Relaxed point defects in Tb6Mg23 (Fm-3m)

Each is one defect in a periodic cell, named by the atoms that it adds and removes. Nearby atoms may have rearranged, and its site needn't be the most stable one. Unless it was free, the lattice is the bulk crystal's, which may come from another functional.

One interstitial Si atom (Mg23SiTb6), relaxed in r2SCAN with the lattice free:
30
Lattice="7.1493 0 -7.1493 -7.1482 -7.1482 0.0011 0 7.1493 -7.1493" pbc="T T T"
Mg 2.365 2.363 -11.916
Mg 4.681 4.679 -11.92
Tb -0.052 -0.054 -11.476
Mg 4.681 2.359 -9.6
Mg 2.362 4.679 -9.6
Mg -1.785 -1.788 -8.917
Mg 1.681 -1.791 -8.92
Mg -1.789 1.679 -8.92
Mg 1.684 1.681 -8.924
Tb -0.052 -4.347 -7.184
Tb -4.344 -0.054 -7.184
Tb 4.23 -0.055 -7.184
Mg -0.046 -0.049 -7.178
Mg 3.521 3.519 -7.186
Tb -0.053 4.228 -7.184
Mg -1.789 -1.791 -5.451
Mg 1.684 -1.794 -5.448
Mg -1.792 1.681 -5.448
Mg 1.686 1.684 -5.445
Mg -2.468 -4.788 -4.768
Mg -4.786 -2.47 -4.768
Mg -0.053 -3.63 -3.61
Mg -3.628 -0.056 -3.61
Mg 3.521 -0.056 -3.61
Mg -0.054 3.519 -3.61
Tb -0.053 -0.055 -2.902
Mg -4.786 -4.788 -2.45
Mg -2.469 -2.471 -2.451
Mg -3.628 -3.63 -0.036
Si -0.058 -0.06 -0.04
